Relaxed structures from a DFT study of the fcc Rh(111) / 7.1 B atoms per nm² / fcc Rh(111) junction

They can include metastable forms and reference structures, such as a clean host or a free molecule. Learned potentials proposed many of the starting structures, and made any amorphous part.

The stack (B4Rh90), relaxed in r2SCAN under constraints:
94
Lattice="8.0623 0 0 -4.0312 6.9822 0 0 0 34" pbc="T T F"
Rh 0 1.552 6.5
Rh 2.687 1.552 6.5
Rh 5.375 1.552 6.5
Rh -1.344 3.879 6.5
Rh 1.344 3.879 6.5
Rh 4.031 3.879 6.5
Rh -2.687 6.206 6.5
Rh 0 6.206 6.5
Rh 2.687 6.206 6.5
Rh 1.344 0.776 8.694
Rh 4.031 0.776 8.694
Rh 6.719 0.776 8.694
Rh 0 3.103 8.694
Rh 2.687 3.103 8.694
Rh 5.375 3.103 8.694
Rh -1.344 5.431 8.694
Rh 1.344 5.431 8.694
Rh 4.031 5.431 8.694
Rh -0.001 0.001 10.858
Rh 2.688 0.001 10.859
Rh -1.341 2.326 10.86
Rh 1.344 2.328 10.856
Rh 4.03 2.326 10.858
Rh -2.688 4.655 10.86
Rh 0.003 4.654 10.86
Rh 2.686 4.656 10.858
Rh 1.346 6.981 10.865
Rh 4.017 3.877 13.037
Rh -2.694 6.217 13.036
Rh 5.384 1.537 13.064
Rh 0.002 1.551 13.077
Rh 2.678 1.556 13.05
Rh -1.335 3.873 13.051
Rh 1.344 3.876 13.078
Rh 0.016 6.205 13.064
Rh 2.682 6.208 13.093
Rh 5.361 4.666 15.228
Rh 7.971 0.05 15.322
Rh 4.055 2.306 15.256
Rh 6.702 2.258 15.319
Rh 1.266 2.373 15.323
Rh 0.056 4.708 15.319
Rh 2.6 4.709 15.322
Rh -1.309 6.977 15.258
Rh 5.368 0.007 15.469
B 2.659 1.574 16.586
B -1.311 3.864 16.566
B 3.964 3.893 16.572
B -2.73 6.266 16.571
Rh 6.648 0.808 17.75
Rh 1.287 5.487 17.75
Rh 4.062 0.766 17.846
Rh 1.238 0.841 17.906
Rh 0 3.111 17.889
Rh 5.336 3.084 17.883
Rh 2.584 3.172 17.907
Rh -1.34 5.484 17.88
Rh 3.92 5.501 17.883
Rh -0.091 1.596 20.087
Rh 2.63 1.593 20.099
Rh 5.31 1.591 20.083
Rh -1.415 3.929 20.103
Rh 1.266 3.946 20.088
Rh 3.972 3.926 20.106
Rh -2.751 6.245 20.106
Rh -0.06 6.254 20.083
Rh 2.607 6.26 20.062
Rh 2.621 0.046 22.283
Rh 5.31 0.044 22.283
Rh 7.992 0.047 22.279
Rh 1.276 2.374 22.283
Rh 3.963 2.372 22.283
Rh 6.652 2.371 22.284
Rh -0.066 4.701 22.285
Rh 2.618 4.703 22.28
Rh 5.306 4.701 22.287
Rh 1.278 0.822 24.453
Rh 3.965 0.822 24.453
Rh 6.653 0.822 24.453
Rh -0.066 3.149 24.453
Rh 2.622 3.149 24.453
Rh 5.309 3.149 24.453
Rh -1.41 5.477 24.453
Rh 1.278 5.477 24.453
Rh 3.965 5.477 24.453
Rh -0.066 1.598 26.647
Rh 2.622 1.598 26.647
Rh 5.309 1.598 26.647
Rh -1.41 3.925 26.647
Rh 1.278 3.925 26.647
Rh 3.965 3.925 26.647
Rh -2.753 6.253 26.647
Rh -0.066 6.253 26.647
Rh 2.622 6.253 26.647

The stack (B4Rh90), relaxed in r2SCAN under constraints:
94
Lattice="8.0623 0 0 -4.0312 6.9822 0 0 0 34" pbc="T T F"
Rh 0 1.552 6.5
Rh 2.687 1.552 6.5
Rh 5.375 1.552 6.5
Rh -1.344 3.879 6.5
Rh 1.344 3.879 6.5
Rh 4.031 3.879 6.5
Rh -2.687 6.206 6.5
Rh 0 6.206 6.5
Rh 2.687 6.206 6.5
Rh 1.344 0.776 8.694
Rh 4.031 0.776 8.694
Rh 6.719 0.776 8.694
Rh 0 3.103 8.694
Rh 2.687 3.103 8.694
Rh 5.375 3.103 8.694
Rh -1.344 5.431 8.694
Rh 1.344 5.431 8.694
Rh 4.031 5.431 8.694
Rh -1.344 2.327 10.846
Rh 2.687 0 10.855
Rh 1.345 2.325 10.866
Rh 4.03 2.325 10.866
Rh -2.687 4.657 10.865
Rh -0.001 4.657 10.865
Rh 2.687 4.654 10.867
Rh -4.029 6.981 10.865
Rh 1.342 6.981 10.865
Rh -0.003 1.554 13.055
Rh 2.687 1.551 13.07
Rh 5.378 1.554 13.055
Rh -1.344 3.877 13.054
Rh 1.345 3.88 13.055
Rh 4.03 3.88 13.055
Rh -2.687 6.208 13.071
Rh -0.001 6.208 13.071
Rh 2.687 6.206 13.056
Rh 1.327 0.784 15.289
Rh 4.048 0.784 15.289
Rh 6.719 0.829 15.282
Rh -0.047 3.077 15.282
Rh 2.687 3.071 15.279
Rh 5.422 3.077 15.282
Rh -1.344 5.416 15.288
Rh 1.315 5.446 15.279
Rh 4.059 5.446 15.279
B 2.687 0.005 16.661
B 1.288 3.845 16.661
B 4.087 3.845 16.661
B 2.687 6.27 16.661
Rh 1.327 0.784 18.034
Rh 4.047 0.784 18.034
Rh 6.718 0.829 18.041
Rh -0.047 3.077 18.04
Rh 2.687 3.071 18.043
Rh 5.422 3.077 18.04
Rh -1.344 5.416 18.034
Rh 1.315 5.446 18.044
Rh 4.059 5.446 18.044
Rh -0.003 1.554 20.268
Rh 2.687 1.551 20.253
Rh 5.378 1.554 20.268
Rh -1.344 3.877 20.268
Rh 1.345 3.88 20.267
Rh 4.03 3.88 20.267
Rh -2.687 6.208 20.252
Rh -0.001 6.208 20.252
Rh 2.687 6.206 20.267
Rh 2.687 0 22.467
Rh -1.344 2.327 22.477
Rh 1.345 2.325 22.457
Rh 4.029 2.325 22.457
Rh -2.687 4.657 22.458
Rh -0.001 4.657 22.458
Rh 2.687 4.655 22.455
Rh -4.029 6.981 22.458
Rh 1.342 6.981 22.458
Rh 1.344 0.776 24.628
Rh 4.031 0.776 24.628
Rh 6.718 0.776 24.628
Rh 0 3.103 24.628
Rh 2.687 3.103 24.628
Rh 5.375 3.103 24.628
Rh -1.344 5.431 24.628
Rh 1.344 5.431 24.628
Rh 4.031 5.431 24.628
Rh 0 1.552 26.822
Rh 2.687 1.552 26.822
Rh 5.375 1.552 26.822
Rh -1.344 3.879 26.822
Rh 1.344 3.879 26.822
Rh 4.031 3.879 26.822
Rh -2.688 6.207 26.822
Rh 0 6.207 26.822
Rh 2.687 6.207 26.822

The stack (B4Rh90), relaxed in r2SCAN under constraints:
94
Lattice="8.0623 0 0 -4.0312 6.9822 0 0 0 34" pbc="T T F"
Rh 0 1.552 6.5
Rh 2.687 1.552 6.5
Rh 5.375 1.552 6.5
Rh -1.344 3.879 6.5
Rh 1.344 3.879 6.5
Rh 4.031 3.879 6.5
Rh -2.687 6.206 6.5
Rh 0 6.206 6.5
Rh 2.687 6.206 6.5
Rh 1.344 0.776 8.694
Rh 4.031 0.776 8.694
Rh 6.719 0.776 8.694
Rh 0 3.103 8.694
Rh 2.687 3.103 8.694
Rh 5.375 3.103 8.694
Rh -1.344 5.431 8.694
Rh 1.344 5.431 8.694
Rh 4.031 5.431 8.694
Rh 5.374 0.001 10.85
Rh -0.001 0.001 10.862
Rh 2.688 0.002 10.86
Rh -1.343 2.325 10.865
Rh 1.346 2.326 10.867
Rh 4.03 2.325 10.86
Rh -2.686 4.654 10.864
Rh 0.001 4.656 10.864
Rh 2.686 4.655 10.862
Rh -1.346 3.881 13.046
Rh 4.031 3.882 13.045
Rh -2.689 6.205 13.046
Rh 2.685 6.208 13.047
Rh -0.004 1.544 13.068
Rh 2.703 1.543 13.079
Rh 5.366 1.541 13.071
Rh 1.349 3.887 13.068
Rh 0.005 6.22 13.073
Rh 1.35 0.833 15.279
Rh 4.034 0.774 15.348
Rh 6.705 0.827 15.275
Rh 0.051 3.074 15.281
Rh 2.64 3.07 15.28
Rh 5.374 3.061 15.268
Rh 1.292 5.417 15.276
Rh 4.015 5.439 15.272
Rh -1.308 5.452 15.268
B -1.288 3.845 16.65
B 3.989 3.797 16.65
B -2.639 6.283 16.65
B 2.577 6.271 16.65
Rh 1.35 0.833 18.021
Rh 4.034 0.774 17.952
Rh 6.705 0.827 18.025
Rh 0.051 3.074 18.019
Rh 2.64 3.07 18.02
Rh 5.373 3.061 18.032
Rh 1.292 5.417 18.024
Rh 4.014 5.439 18.028
Rh -1.308 5.452 18.032
Rh -0.004 1.544 20.231
Rh 2.702 1.544 20.221
Rh 5.366 1.541 20.229
Rh 1.348 3.887 20.232
Rh 0.005 6.22 20.227
Rh -1.346 3.881 20.254
Rh 4.031 3.882 20.255
Rh -2.689 6.205 20.254
Rh 2.684 6.208 20.253
Rh -0.001 0.001 22.438
Rh 2.688 0.002 22.44
Rh -1.343 2.325 22.434
Rh 1.345 2.326 22.433
Rh 4.03 2.325 22.439
Rh -2.686 4.654 22.436
Rh 0.001 4.656 22.435
Rh 2.686 4.655 22.438
Rh 5.374 0.001 22.45
Rh 1.344 0.776 24.605
Rh 4.031 0.776 24.605
Rh 6.718 0.776 24.605
Rh 0 3.103 24.605
Rh 2.687 3.103 24.605
Rh 5.375 3.103 24.605
Rh -1.344 5.431 24.605
Rh 1.344 5.431 24.605
Rh 4.031 5.431 24.605
Rh 0 1.552 26.8
Rh 2.687 1.552 26.8
Rh 5.375 1.552 26.8
Rh -1.344 3.879 26.8
Rh 1.344 3.879 26.8
Rh 4.031 3.879 26.8
Rh -2.688 6.207 26.8
Rh 0 6.207 26.8
Rh 2.687 6.207 26.8

The stack (B4Rh89), relaxed in r2SCAN under constraints:
93
Lattice="8.0623 0 0 -4.0312 6.9822 0 0 0 34" pbc="T T F"
Rh 0 1.552 6.5
Rh 2.687 1.552 6.5
Rh 5.375 1.552 6.5
Rh -1.344 3.879 6.5
Rh 1.344 3.879 6.5
Rh 4.031 3.879 6.5
Rh -2.687 6.206 6.5
Rh 0 6.206 6.5
Rh 2.687 6.206 6.5
Rh 1.344 0.776 8.694
Rh 4.031 0.776 8.694
Rh 6.719 0.776 8.694
Rh 0 3.103 8.694
Rh 2.687 3.103 8.694
Rh 5.375 3.103 8.694
Rh -1.344 5.431 8.694
Rh 1.344 5.431 8.694
Rh 4.031 5.431 8.694
Rh 2.705 0.008 10.845
Rh 5.357 0.008 10.844
Rh 0 0.002 10.85
Rh 1.351 2.326 10.867
Rh 4.031 2.328 10.87
Rh 6.712 2.326 10.867
Rh -2.688 4.655 10.871
Rh 0 4.654 10.875
Rh 2.688 4.655 10.871
Rh 0 1.574 13.045
Rh -2.703 6.204 13.032
Rh 2.703 6.205 13.031
Rh 2.704 1.536 13.083
Rh 5.359 1.537 13.083
Rh -1.36 3.855 13.077
Rh 1.36 3.855 13.076
Rh 4.031 3.87 13.112
Rh 0 6.168 13.094
B 4.029 6.039 14.736
Rh 1.348 0.713 15.234
Rh 6.714 0.715 15.234
Rh 4.032 0.745 15.263
Rh 0.001 3.231 15.257
Rh -1.639 5.337 15.269
Rh 1.643 5.336 15.269
Rh 2.734 3.029 15.365
Rh 5.328 3.031 15.365
B 4.029 4.702 15.89
B 0.002 5.957 16.309
B 0 1.593 16.471
Rh 4.031 2.199 17.604
Rh 2.706 4.54 17.615
Rh 5.356 4.54 17.614
Rh 4.031 6.821 17.621
Rh -1.375 6.883 17.636
Rh 1.376 6.884 17.637
Rh 1.44 2.269 17.701
Rh 6.623 2.27 17.701
Rh 0 4.48 17.708
Rh 4.031 3.753 19.845
Rh -2.687 6.078 19.829
Rh 2.687 6.077 19.829
Rh 0 1.425 19.869
Rh 2.697 1.417 19.857
Rh 5.365 1.418 19.857
Rh -1.338 3.753 19.895
Rh 1.338 3.752 19.895
Rh 0 6.08 19.868
Rh 4.031 5.306 22.046
Rh 1.345 0.647 22.062
Rh 6.718 0.647 22.062
Rh 4.031 0.652 22.063
Rh 0 2.969 22.07
Rh 2.692 2.977 22.062
Rh 5.37 2.977 22.062
Rh -1.347 5.309 22.059
Rh 1.347 5.308 22.059
Rh 1.344 2.202 24.23
Rh 4.031 2.202 24.23
Rh 6.719 2.202 24.23
Rh 0 4.529 24.23
Rh 2.687 4.529 24.23
Rh 5.375 4.529 24.23
Rh -1.344 6.857 24.23
Rh 1.344 6.857 24.23
Rh 4.031 6.857 24.23
Rh 0 1.426 26.425
Rh 2.687 1.426 26.425
Rh 5.375 1.426 26.425
Rh -1.344 3.753 26.425
Rh 1.344 3.753 26.425
Rh 4.031 3.753 26.425
Rh -2.687 6.081 26.425
Rh 0 6.081 26.425
Rh 2.687 6.081 26.425

The stack (B4Rh88), relaxed in r2SCAN under constraints:
92
Lattice="8.0623 0 0 -4.0312 6.9822 0 0 0 34" pbc="T T F"
Rh 0 1.552 6.5
Rh 2.687 1.552 6.5
Rh 5.375 1.552 6.5
Rh -1.344 3.879 6.5
Rh 1.344 3.879 6.5
Rh 4.031 3.879 6.5
Rh -2.687 6.206 6.5
Rh 0 6.206 6.5
Rh 2.687 6.206 6.5
Rh 1.344 0.776 8.694
Rh 4.031 0.776 8.694
Rh 6.719 0.776 8.694
Rh 0 3.103 8.694
Rh 2.687 3.103 8.694
Rh 5.375 3.103 8.694
Rh -1.344 5.431 8.694
Rh 1.344 5.431 8.694
Rh 4.031 5.431 8.694
Rh -1.331 2.332 10.842
Rh 4.006 2.334 10.835
Rh 1.344 6.968 10.827
Rh 8.061 0 10.874
Rh 1.341 2.328 10.867
Rh 2.683 4.644 10.865
Rh -2.68 4.659 10.875
Rh 0.002 4.656 10.891
Rh -1.341 6.975 10.88
Rh 5.359 1.614 12.913
Rh 2.719 6.197 13.035
Rh 0 1.579 13.078
Rh 2.688 1.563 13.066
Rh -1.349 3.884 13.135
Rh 1.343 3.861 13.107
Rh 4.03 3.878 13.088
Rh -2.692 6.233 13.088
Rh -0.017 6.231 13.096
B 5.607 0.281 14.461
Rh 2.635 0.049 15.34
Rh 7.734 0.123 15.344
Rh 2.833 2.97 15.318
Rh 0.018 3.1 15.326
Rh -2.74 4.77 15.324
Rh 5.598 2.162 15.382
Rh 1.354 5.409 15.365
B 1.266 1.534 15.851
B 3.36 5.023 15.892
B 4.589 0.386 16.021
Rh -1.427 3.806 17.525
Rh -0.075 1.528 17.604
Rh 2.636 1.508 17.601
Rh 1.288 3.806 17.614
Rh 3.998 3.811 17.584
Rh -0.076 6.102 17.598
Rh 2.622 6.14 17.644
Rh -2.755 6.163 17.59
Rh 5.319 1.44 17.762
Rh 1.271 0.72 19.806
Rh 2.629 3.041 19.8
Rh -0.075 3.056 19.8
Rh 5.312 3.052 19.849
Rh -1.435 5.369 19.796
Rh 1.265 5.365 19.807
Rh 3.967 5.366 19.813
Rh 3.943 0.699 19.852
Rh 6.664 0.708 19.853
Rh 1.274 2.273 22.018
Rh 3.961 2.264 22.016
Rh 6.658 2.269 22.027
Rh -0.074 4.598 22.017
Rh 2.615 4.595 22.023
Rh 5.303 4.594 22.022
Rh -1.422 6.918 22.02
Rh 1.275 6.915 22.026
Rh 3.965 6.919 22.018
Rh -0.07 1.489 24.192
Rh 2.618 1.489 24.192
Rh 5.305 1.489 24.192
Rh -1.414 3.816 24.192
Rh 1.274 3.816 24.192
Rh 3.961 3.816 24.192
Rh -2.757 6.144 24.192
Rh -0.07 6.144 24.192
Rh 2.618 6.144 24.192
Rh 1.274 0.713 26.386
Rh 3.961 0.713 26.386
Rh 6.649 0.713 26.386
Rh -0.07 3.04 26.386
Rh 2.618 3.04 26.386
Rh 5.305 3.04 26.386
Rh -1.414 5.368 26.386
Rh 1.274 5.368 26.386
Rh 3.961 5.368 26.386

The stack (B4Rh87), relaxed in r2SCAN under constraints:
91
Lattice="8.0623 0 0 -4.0312 6.9822 0 0 0 34" pbc="T T F"
Rh 0 1.552 6.5
Rh 2.687 1.552 6.5
Rh 5.375 1.552 6.5
Rh -1.344 3.879 6.5
Rh 1.344 3.879 6.5
Rh 4.031 3.879 6.5
Rh -2.687 6.206 6.5
Rh 0 6.206 6.5
Rh 2.687 6.206 6.5
Rh 1.344 0.776 8.694
Rh 4.031 0.776 8.694
Rh 6.719 0.776 8.694
Rh 0 3.103 8.694
Rh 2.687 3.103 8.694
Rh 5.375 3.103 8.694
Rh -1.344 5.431 8.694
Rh 1.344 5.431 8.694
Rh 4.031 5.431 8.694
Rh -0.003 0.005 10.857
Rh 2.692 0.009 10.853
Rh 1.333 2.327 10.88
Rh 4.034 2.32 10.855
Rh 6.712 2.33 10.853
Rh 5.367 4.644 10.851
Rh 0.006 4.653 10.862
Rh 2.687 4.659 10.874
Rh 1.35 6.974 10.87
Rh 2.686 1.573 13.049
Rh 4.003 3.885 13.038
Rh -2.676 6.206 13.021
Rh 0.023 1.564 13.105
Rh 5.343 1.557 13.095
Rh -1.369 3.894 13.074
Rh 1.346 3.893 13.087
Rh 0.002 6.214 13.076
Rh 2.678 6.206 13.096
B 0.534 0.163 14.719
B 5.974 2.748 14.801
Rh 2.553 0.111 15.241
Rh 6.707 0.756 15.281
Rh 3.885 2.388 15.253
Rh -0.03 3.142 15.274
Rh 5.243 4.759 15.251
Rh 1.348 5.458 15.264
B -0.75 5.125 15.673
B 2.513 3.825 15.791
Rh 2.567 1.638 17.426
Rh 5.258 1.638 17.445
Rh -1.463 3.96 17.442
Rh 3.907 3.989 17.432
Rh -2.821 6.315 17.431
Rh -0.113 6.304 17.422
Rh -0.119 1.627 17.482
Rh 1.218 3.959 17.474
Rh 2.578 6.309 17.47
Rh 1.217 0.869 19.635
Rh 3.895 0.874 19.633
Rh 6.584 0.863 19.649
Rh -1.474 5.517 19.638
Rh 3.906 5.517 19.629
Rh -0.137 3.184 19.654
Rh 2.558 3.193 19.65
Rh 5.246 3.186 19.661
Rh 1.215 5.527 19.65
Rh 2.559 0.091 21.837
Rh 5.245 0.096 21.84
Rh 3.899 2.421 21.85
Rh -0.129 4.747 21.838
Rh 5.248 4.746 21.839
Rh 7.937 0.088 21.855
Rh 1.218 2.416 21.855
Rh 6.591 2.413 21.855
Rh 2.561 4.748 21.853
Rh -0.127 1.642 24.017
Rh 2.56 1.642 24.017
Rh 5.248 1.642 24.017
Rh -1.471 3.969 24.017
Rh 1.216 3.969 24.017
Rh 3.904 3.969 24.017
Rh -2.815 6.296 24.017
Rh -0.127 6.296 24.017
Rh 2.56 6.296 24.017
Rh 1.216 0.866 26.211
Rh 3.904 0.866 26.211
Rh 6.591 0.866 26.211
Rh -0.127 3.193 26.211
Rh 2.56 3.193 26.211
Rh 5.248 3.193 26.211
Rh -1.471 5.521 26.211
Rh 1.216 5.521 26.211
Rh 3.904 5.521 26.211

One of the parted halves (B4Rh54), relaxed in r2SCAN with the first 18 atoms held:
58
Lattice="8.0623 0 0 -4.0312 6.9822 0 0 0 34" pbc="T T F"
Rh 1.343 0.776 24.607
Rh 4.031 0.776 24.607
Rh 6.718 0.776 24.607
Rh 0 3.103 24.607
Rh 2.687 3.103 24.607
Rh 5.375 3.103 24.607
Rh -1.344 5.431 24.607
Rh 1.343 5.431 24.607
Rh 4.031 5.431 24.607
Rh 0 1.552 26.802
Rh 2.687 1.552 26.802
Rh 5.375 1.552 26.802
Rh -1.344 3.879 26.802
Rh 1.343 3.879 26.802
Rh 4.031 3.879 26.802
Rh -2.688 6.207 26.802
Rh 0 6.207 26.802
Rh 2.687 6.207 26.802
Rh 1.366 0.754 15.28
Rh 6.692 0.759 15.281
Rh 0.004 3.129 15.276
Rh 4.09 0.738 15.411
Rh 5.309 3.064 15.386
Rh 2.695 3.173 15.385
Rh 1.286 5.392 15.413
Rh 4.094 5.383 15.388
Rh -1.341 5.495 15.408
B 0.002 1.554 16.597
B 2.715 1.575 16.659
B -1.378 3.89 16.658
B 2.698 6.17 16.661
Rh 1.344 0.738 18.027
Rh 4.072 0.75 18.04
Rh 6.689 0.796 18.027
Rh 0.035 3.121 18.026
Rh 5.322 3.076 18.03
Rh 2.693 3.164 18.029
Rh 1.304 5.409 18.04
Rh 4.085 5.396 18.031
Rh -1.339 5.476 18.039
Rh 2.686 1.558 20.244
Rh 5.372 1.556 20.236
Rh -1.345 3.875 20.244
Rh 1.351 3.881 20.236
Rh 4.033 3.88 20.227
Rh -2.687 6.202 20.236
Rh 0.001 6.208 20.228
Rh 2.695 6.208 20.244
Rh 0.002 1.552 20.251
Rh 0.001 0 22.439
Rh 2.689 0.001 22.439
Rh -1.342 2.326 22.439
Rh 1.343 2.328 22.439
Rh 4.032 2.325 22.438
Rh -2.684 4.655 22.438
Rh -0.001 4.655 22.439
Rh 2.686 4.655 22.439
Rh 1.346 6.981 22.438

One of the parted halves (B4Rh54), relaxed in r2SCAN with the first 18 atoms held:
58
Lattice="8.0623 0 0 -4.0312 6.9822 0 0 0 34" pbc="T T F"
Rh 0 1.552 6.5
Rh 2.687 1.552 6.5
Rh 5.375 1.552 6.5
Rh -1.344 3.879 6.5
Rh 1.344 3.879 6.5
Rh 4.031 3.879 6.5
Rh -2.687 6.206 6.5
Rh 0 6.206 6.5
Rh 2.687 6.206 6.5
Rh 1.344 0.776 8.694
Rh 4.031 0.776 8.694
Rh 6.719 0.776 8.694
Rh 0 3.103 8.694
Rh 2.687 3.103 8.694
Rh 5.375 3.103 8.694
Rh -1.344 5.431 8.694
Rh 1.344 5.431 8.694
Rh 4.031 5.431 8.694
Rh 0.001 -0.001 10.863
Rh 2.688 0 10.863
Rh -1.343 2.325 10.863
Rh 1.343 2.327 10.863
Rh 4.031 2.325 10.863
Rh -2.685 4.655 10.863
Rh -0.001 4.654 10.863
Rh 2.686 4.654 10.863
Rh 1.345 6.98 10.863
Rh 0 1.551 13.051
Rh 2.685 1.557 13.058
Rh 5.371 1.555 13.065
Rh -1.347 3.873 13.058
Rh 1.35 3.88 13.065
Rh 4.031 3.879 13.074
Rh -2.688 6.201 13.065
Rh 0 6.206 13.074
Rh 2.694 6.207 13.057
Rh 1.343 0.737 15.275
Rh 4.07 0.749 15.262
Rh 6.687 0.794 15.275
Rh 0.033 3.12 15.275
Rh 5.32 3.074 15.272
Rh 2.691 3.163 15.272
Rh 1.302 5.408 15.262
Rh 4.083 5.395 15.271
Rh -1.341 5.475 15.262
B 2.713 1.573 16.643
B -1.381 3.888 16.644
B 2.695 6.168 16.641
B 0 1.552 16.703
Rh 4.088 0.738 17.892
Rh 5.306 3.065 17.916
Rh 2.692 3.173 17.916
Rh 1.283 5.392 17.89
Rh 4.091 5.384 17.916
Rh -1.343 5.495 17.893
Rh 1.363 0.755 18.023
Rh 6.69 0.76 18.021
Rh 0.001 3.129 18.024

One of the parted halves (Rh36), relaxed in r2SCAN with the first 18 atoms held:
36
Lattice="8.0623 0 0 -4.0312 6.9822 0 0 0 34" pbc="T T F"
Rh 1.343 0.776 24.607
Rh 4.031 0.776 24.607
Rh 6.718 0.776 24.607
Rh 0 3.103 24.607
Rh 2.687 3.103 24.607
Rh 5.375 3.103 24.607
Rh -1.344 5.431 24.607
Rh 1.343 5.431 24.607
Rh 4.031 5.431 24.607
Rh 0 1.552 26.802
Rh 2.687 1.552 26.802
Rh 5.375 1.552 26.802
Rh -1.344 3.879 26.802
Rh 1.343 3.879 26.802
Rh 4.031 3.879 26.802
Rh -2.688 6.207 26.802
Rh 0 6.207 26.802
Rh 2.687 6.207 26.802
Rh -0.001 1.553 20.296
Rh 2.686 1.552 20.296
Rh 5.374 1.552 20.296
Rh -1.345 3.88 20.296
Rh 1.343 3.88 20.296
Rh 4.03 3.88 20.295
Rh -2.688 6.207 20.296
Rh -0.001 6.207 20.296
Rh 2.686 6.207 20.296
Rh 2.687 0 22.458
Rh 5.374 0 22.458
Rh 8.061 0 22.458
Rh 1.343 2.327 22.458
Rh 4.031 2.327 22.458
Rh 6.718 2.327 22.458
Rh -0.001 4.655 22.458
Rh 2.687 4.654 22.458
Rh 5.374 4.654 22.458

One of the parted halves (B4Rh54), relaxed in r2SCAN with the first 18 atoms held:
58
Lattice="8.0623 0 0 -4.0312 6.9822 0 0 0 34" pbc="T T F"
Rh 1.343 0.776 24.607
Rh 4.031 0.776 24.607
Rh 6.718 0.776 24.607
Rh 0 3.103 24.607
Rh 2.687 3.103 24.607
Rh 5.375 3.103 24.607
Rh -1.344 5.431 24.607
Rh 1.343 5.431 24.607
Rh 4.031 5.431 24.607
Rh 0 1.552 26.802
Rh 2.687 1.552 26.802
Rh 5.375 1.552 26.802
Rh -1.344 3.879 26.802
Rh 1.343 3.879 26.802
Rh 4.031 3.879 26.802
Rh -2.688 6.207 26.802
Rh 0 6.207 26.802
Rh 2.687 6.207 26.802
B 2.656 3.155 14.473
B 0.969 5.682 14.644
Rh -1.175 6.97 14.885
Rh 1.278 2.337 15.617
Rh 4.071 2.396 15.606
Rh 2.621 4.785 15.577
Rh 5.328 4.66 15.735
Rh 8.026 0.046 15.762
Rh 5.362 0.166 15.844
Rh -0.141 4.64 15.843
Rh -1.333 2.349 15.854
B -2.183 6.451 16.517
B 2.74 1.17 16.567
Rh 0.012 3.111 18.034
Rh 2.694 3.135 17.99
Rh 5.378 3.104 18.021
Rh 1.351 5.423 18.006
Rh 4.004 5.413 17.978
Rh 1.32 0.782 18.055
Rh 4.087 0.75 18.083
Rh 6.722 0.791 18.058
Rh -1.306 5.406 18.086
Rh 2.685 1.555 20.234
Rh 1.346 3.869 20.201
Rh 4.034 3.881 20.186
Rh -0.003 6.204 20.239
Rh 2.7 6.21 20.2
Rh -0.005 1.56 20.282
Rh 5.394 1.571 20.251
Rh -1.345 3.855 20.266
Rh -2.69 6.203 20.25
Rh 1.349 2.333 22.439
Rh 4.028 2.331 22.434
Rh 0.007 4.653 22.429
Rh 2.688 4.655 22.432
Rh 5.367 4.652 22.429
Rh -1.341 6.981 22.428
Rh 1.345 6.978 22.434
Rh 4.024 6.974 22.442
Rh 6.711 2.326 22.46

One of the parted halves (BRh36), relaxed in r2SCAN with the first 18 atoms held:
37
Lattice="8.0623 0 0 -4.0312 6.9822 0 0 0 34" pbc="T T F"
Rh 0 1.552 6.5
Rh 2.687 1.552 6.5
Rh 5.375 1.552 6.5
Rh -1.344 3.879 6.5
Rh 1.344 3.879 6.5
Rh 4.031 3.879 6.5
Rh -2.687 6.206 6.5
Rh 0 6.206 6.5
Rh 2.687 6.206 6.5
Rh 1.344 0.776 8.694
Rh 4.031 0.776 8.694
Rh 6.719 0.776 8.694
Rh 0 3.103 8.694
Rh 2.687 3.103 8.694
Rh 5.375 3.103 8.694
Rh -1.344 5.431 8.694
Rh 1.344 5.431 8.694
Rh 4.031 5.431 8.694
Rh 2.692 0.003 10.844
Rh 8.056 0.003 10.844
Rh 1.343 2.327 10.85
Rh 4.03 2.32 10.844
Rh 6.718 2.32 10.844
Rh -2.688 4.655 10.848
Rh 0.006 4.658 10.845
Rh 2.68 4.658 10.845
Rh 5.374 0 10.85
Rh 0.02 1.564 13.005
Rh 2.666 1.564 13.005
Rh -1.336 3.876 13.022
Rh 1.343 3.856 13.006
Rh 4.022 3.876 13.022
Rh -2.688 6.219 13.022
Rh 5.374 1.649 13.07
Rh -0.081 6.162 13.066
Rh 2.766 6.162 13.066
B 5.375 0.003 14.129

One of the parted halves (B3Rh54), relaxed in r2SCAN with the first 18 atoms held:
57
Lattice="8.0623 0 0 -4.0312 6.9822 0 0 0 34" pbc="T T F"
Rh 1.343 0.776 24.607
Rh 4.031 0.776 24.607
Rh 6.718 0.776 24.607
Rh 0 3.103 24.607
Rh 2.687 3.103 24.607
Rh 5.375 3.103 24.607
Rh -1.344 5.431 24.607
Rh 1.343 5.431 24.607
Rh 4.031 5.431 24.607
Rh 0 1.552 26.802
Rh 2.687 1.552 26.802
Rh 5.375 1.552 26.802
Rh -1.344 3.879 26.802
Rh 1.343 3.879 26.802
Rh 4.031 3.879 26.802
Rh -2.688 6.207 26.802
Rh 0 6.207 26.802
Rh 2.687 6.207 26.802
B 1.232 5.497 14.694
Rh -1.264 6.934 14.946
Rh 8.002 0.04 15.72
Rh 1.284 2.365 15.729
Rh 4.052 2.378 15.7
Rh 2.705 4.65 15.728
Rh 5.343 4.613 15.694
Rh 5.343 0.109 15.815
Rh -0.109 4.631 15.814
Rh -1.337 2.327 15.871
B 2.718 1.109 16.568
B -2.299 6.399 16.569
Rh 6.708 0.784 18.046
Rh -0.013 3.109 18.044
Rh 2.687 3.126 17.99
Rh 5.377 3.102 18.027
Rh 1.355 5.426 17.996
Rh 4.013 5.422 17.991
Rh 1.306 0.799 18.066
Rh 4.081 0.75 18.08
Rh -1.294 5.404 18.08
Rh 2.685 1.556 20.241
Rh 1.347 3.869 20.202
Rh 4.03 3.881 20.19
Rh -2.691 6.208 20.242
Rh 0.003 6.205 20.228
Rh 2.698 6.21 20.203
Rh -0.014 1.561 20.287
Rh 5.39 1.572 20.252
Rh -1.353 3.858 20.25
Rh 1.348 2.333 22.439
Rh 4.028 2.332 22.434
Rh 0.005 4.656 22.431
Rh 2.686 4.655 22.431
Rh 5.369 4.655 22.433
Rh -1.342 6.981 22.431
Rh 1.344 6.977 22.431
Rh 4.027 6.975 22.439
Rh 6.71 2.332 22.46
